Relaxed structures from a DFT study of a free-standing (-111) film of 5 cation layers cut from monoclinic (P21/c) ZrO2; at -1.5% biaxial strain, bare

They can include metastable forms, forms that only their symmetry keeps from distorting, and reference structures, such as a clean host or a free molecule. Many lattices were held, and may come from another functional. Learned potentials proposed many of the starting structures, and made any amorphous part.

A bulk crystal (ZrO2), relaxed in r2SCAN+rVV10 with the lattice of the film's plane held:
{"group": "P-1", "cell": {"a": 5.093, "b": 5.217, "c": 5.238, "alpha": 89.03, "beta": 80.24, "gamma": 88.86}, "sites": [["O", "2i", 0.0779, 0.6473, 0.6742], ["O", "2i", 0.079, 0.8537, 0.1733], ["O", "2i", 0.4436, 0.2595, 0.016], ["O", "2i", 0.4482, 0.2412, 0.5178], ["Zr", "2i", 0.2766, 0.5398, 0.2914], ["Zr", "2i", 0.2782, 0.9575, 0.7899]]}

A film (40 O and 20 Zr atoms), relaxed in r2SCAN+rVV10:
60
Lattice="6.6583 0 0 3.2065 6.4671 0 0 0 29.2" pbc="T T F"
O 8.355 4.49 6.978
O 5.44 3.622 7.383
O 0.248 0.298 7.484
O 3.292 2.422 7.771
Zr 3.467 4.547 7.854
Zr 5.292 1.681 8.131
O 3.956 0.108 8.256
Zr 2 0.985 8.418
Zr 7.024 4.527 8.431
O 7.202 2.403 8.935
O 5.039 5.471 9.148
O 2.321 4.555 9.503
O 4.997 2.063 10.112
O 2.278 1.289 10.5
O 6.77 4.341 10.738
O 0.101 0.148 11.11
Zr 6.965 2.191 11.07
Zr 5.269 5.717 11.302
Zr 8.687 5.079 11.494
O 3.991 4.2 11.732
Zr 3.756 2.177 11.768
O 3.986 0.02 12.07
O 1.803 3.064 12.308
O 5.697 2.23 12.673
O 5.012 6.258 13.328
O 8.92 5.391 13.705
O 3.525 1.987 13.937
O 6.74 4.253 14.289
Zr 6.949 6.285 14.261
Zr 2.038 3.396 14.516
Zr 5.461 2.722 14.684
O 7.417 1.865 14.911
Zr 3.756 6.3 14.939
O 3.974 4.132 15.262
O 5.237 0.727 15.495
O 5.694 6.327 15.873
O 8.461 3.89 16.527
O 5.697 3.055 16.892
O 3.514 6.099 17.13
Zr 3.743 3.941 17.431
O 3.509 1.919 17.468
Zr 5.472 1.04 17.706
Zr 2.232 0.401 17.899
Zr 7.193 3.928 18.13
O 7.4 5.971 18.091
O 7.39 1.779 18.461
O 5.222 4.83 18.701
O 2.503 4.057 19.088
O 5.18 1.565 19.697
O 2.462 0.65 20.052
O 6.958 3.717 20.265
Zr 7.137 1.594 20.77
Zr 5.502 5.135 20.782
O 3.546 6.013 20.944
Zr 2.21 4.439 21.068
Zr 4.034 1.574 21.346
O 4.209 3.698 21.429
O 7.253 5.823 21.716
O 2.062 2.499 21.817
O 5.805 1.631 22.222
